Relaxed structures: Fm-3m Rh(110) on Pnma TiSi(001)

5 cells of Rh(110) on 2 of TiSi(001), with [001] along [010]; the film is strained by −3.1% and −4.4% in the plane and +3.6% along its normal. The learned potential PET-MAD placed the film on the substrate, for up to three pairs of terminations. DFT then relaxed up to 6 Å on each side of the interface, with the rest of the substrate held and the rest of the film rigid, and the same atoms of each slab alone.

The interface (Rh45Si20Ti20), relaxed in r2SCAN+rVV10:
85
Lattice="3.6269 0 0 0 12.9997 0 0 0 38.4" pbc="T T F"
Si 2.719 0.216 7.387
Si 2.719 6.716 7.387
Ti 0.904 1.908 7.485
Ti 0.904 8.408 7.485
Si 2.718 3.554 8.312
Si 2.718 10.054 8.312
Ti 0.905 5.382 8.547
Ti 0.905 11.882 8.547
Ti 2.719 1.163 9.835
Ti 2.719 7.663 9.835
Si 0.906 2.981 9.87
Si 0.906 9.481 9.87
Si 0.906 6.213 10.946
Si 0.906 12.713 10.946
Ti 2.72 4.403 10.995
Ti 2.72 10.903 10.995
Ti 0.907 2.107 12.283
Ti 0.907 8.607 12.283
Si 2.72 0.286 12.365
Si 2.72 6.786 12.365
Si 2.72 3.536 13.415
Si 2.72 10.036 13.415
Ti 0.907 5.333 13.462
Ti 0.907 11.89 13.537
Ti 2.721 7.663 14.733
Si 0.907 9.486 14.815
Ti 2.721 1.122 14.853
Si 0.907 2.928 14.926
Si 0.908 6.212 15.844
Ti 2.721 4.426 15.928
Ti 2.721 10.922 15.934
Si 0.908 12.726 16.056
Ti 0.909 8.535 17.121
Si 2.722 6.787 17.195
Si 2.722 0.217 17.547
Ti 0.908 2.123 17.504
Si 2.722 9.798 18.157
Si 2.722 3.796 18.306
Ti 0.909 5.739 18.615
Ti 0.909 11.594 18.621
Rh 2.723 7.695 19.332
Rh 2.724 12.941 19.886
Rh 2.724 2.47 20.115
Rh 2.724 5.13 20.222
Rh 2.724 10.326 20.278
Rh 0.91 6.514 21.365
Rh 0.91 11.672 21.423
Rh 0.911 1.248 21.528
Rh 0.91 3.802 21.535
Rh 0.91 9.007 21.529
Rh 2.724 2.533 22.881
Rh 2.724 5.161 22.872
Rh 2.724 7.728 22.854
Rh 2.724 10.345 22.899
Rh 2.724 12.929 22.858
Rh 0.911 1.239 24.264
Rh 0.911 3.849 24.251
Rh 0.911 6.445 24.263
Rh 0.911 9.041 24.271
Rh 0.911 11.639 24.269
Rh 2.724 2.54 25.665
Rh 2.724 5.14 25.665
Rh 2.724 7.74 25.665
Rh 2.724 10.34 25.665
Rh 2.724 12.94 25.665
Rh 0.911 1.24 27.004
Rh 0.911 3.84 27.004
Rh 0.911 6.44 27.004
Rh 0.911 9.04 27.004
Rh 0.911 11.639 27.004
Rh 2.725 2.54 28.405
Rh 2.725 5.14 28.405
Rh 2.725 7.74 28.405
Rh 2.725 10.34 28.405
Rh 2.725 12.94 28.405
Rh 0.913 1.238 29.807
Rh 0.913 3.838 29.807
Rh 0.913 6.438 29.807
Rh 0.913 9.037 29.807
Rh 0.913 11.637 29.807
Rh 2.727 2.537 31.092
Rh 2.727 5.137 31.092
Rh 2.727 7.737 31.092
Rh 2.727 10.337 31.092
Rh 2.727 12.937 31.092

The strained slab of Fm-3m Rh(110) alone (Rh45), relaxed in r2SCAN+rVV10:
45
Lattice="3.6269 0 0 0 12.9997 0 0 0 24" pbc="T T F"
Rh 2.728 2.528 6.568
Rh 2.728 5.128 6.569
Rh 2.728 7.728 6.568
Rh 2.728 10.328 6.569
Rh 2.728 12.928 6.568
Rh 0.915 1.228 7.858
Rh 0.915 3.828 7.858
Rh 0.915 6.428 7.857
Rh 0.915 9.028 7.858
Rh 0.915 11.628 7.858
Rh 2.728 2.528 9.242
Rh 2.728 5.128 9.242
Rh 2.728 7.728 9.243
Rh 2.728 10.328 9.242
Rh 2.728 12.928 9.242
Rh 0.914 1.228 10.643
Rh 0.914 3.828 10.643
Rh 0.914 6.428 10.643
Rh 0.914 9.028 10.643
Rh 0.914 11.628 10.643
Rh 2.727 2.529 12.011
Rh 2.727 5.128 12.011
Rh 2.727 7.728 12.011
Rh 2.727 10.328 12.011
Rh 2.727 12.928 12.011
Rh 0.914 1.228 13.351
Rh 0.914 3.828 13.351
Rh 0.914 6.428 13.351
Rh 0.914 9.028 13.351
Rh 0.914 11.628 13.351
Rh 2.728 2.528 14.752
Rh 2.728 5.128 14.752
Rh 2.728 7.728 14.752
Rh 2.728 10.328 14.752
Rh 2.728 12.928 14.752
Rh 0.916 1.226 16.154
Rh 0.916 3.826 16.154
Rh 0.916 6.426 16.154
Rh 0.916 9.026 16.154
Rh 0.916 11.626 16.154
Rh 2.731 2.526 17.439
Rh 2.731 5.125 17.439
Rh 2.731 7.725 17.439
Rh 2.731 10.325 17.439
Rh 2.731 12.925 17.439
